Relaxed point defects in CNbHf (P3m1)

Each is one defect in a periodic cell, named by the atoms that it adds and removes. Nearby atoms may have rearranged, and its site needn't be the most stable one. Unless it was free, the lattice is the bulk crystal's, which may come from another functional.

One C vacancy (C17Hf18Nb18), relaxed in r2SCAN:
53
Lattice="-9.57 0 0 4.785 -8.2878 0 14.355 -8.2878 10.2733" pbc="T T T"
C -1.607 -8.285 0.009
C 1.607 -8.285 0.009
C -3.194 -5.537 0.009
C 3.194 -5.537 0.009
C -4.785 -2.763 0.032
C -1.587 -2.753 0.009
C 1.587 -2.753 0.009
Nb 0 -9.206 1.232
Nb -1.596 -6.447 1.177
Nb 1.596 -6.447 1.177
Nb -3.187 -3.685 1.232
Nb 0 -3.682 1.177
Nb 3.187 -3.685 1.232
Nb 3.139 -9.238 1.273
Nb 6.431 -9.238 1.273
Nb 4.785 -6.387 1.273
Hf 1.592 -10.131 3.802
Hf 4.785 -10.124 3.802
Hf 7.978 -10.131 3.802
Hf 0 -7.378 3.791
Hf 3.195 -7.37 3.802
Hf 6.375 -7.37 3.802
Hf -1.604 -4.599 3.791
Hf 1.604 -4.599 3.791
Hf 4.785 -4.601 3.802
C 3.191 -11.048 5.14
C 6.379 -11.048 5.14
C 1.597 -8.288 5.14
C 4.785 -8.288 5.143
C 7.973 -8.288 5.14
C 0 -5.525 5.122
C 3.191 -5.527 5.14
C 6.379 -5.527 5.14
C 9.57 -11.05 5.166
Nb 4.785 -11.977 6.352
Nb 7.967 -11.976 6.363
Nb 11.173 -11.976 6.363
Nb 3.19 -9.209 6.371
Nb 6.38 -9.209 6.371
Nb 9.57 -9.199 6.363
Nb 1.59 -6.443 6.352
Nb 4.785 -6.446 6.371
Nb 7.98 -6.443 6.352
Hf 6.39 -12.887 8.934
Hf 12.75 -12.887 8.934
Hf 4.785 -10.181 8.884
Hf 9.57 -7.378 8.934
Hf 3.146 -7.341 8.884
Hf 6.424 -7.341 8.884
Hf 9.57 -12.892 8.965
Hf 7.975 -10.13 8.965
Hf 11.165 -10.13 8.965
C 14.355 -13.813 10.247
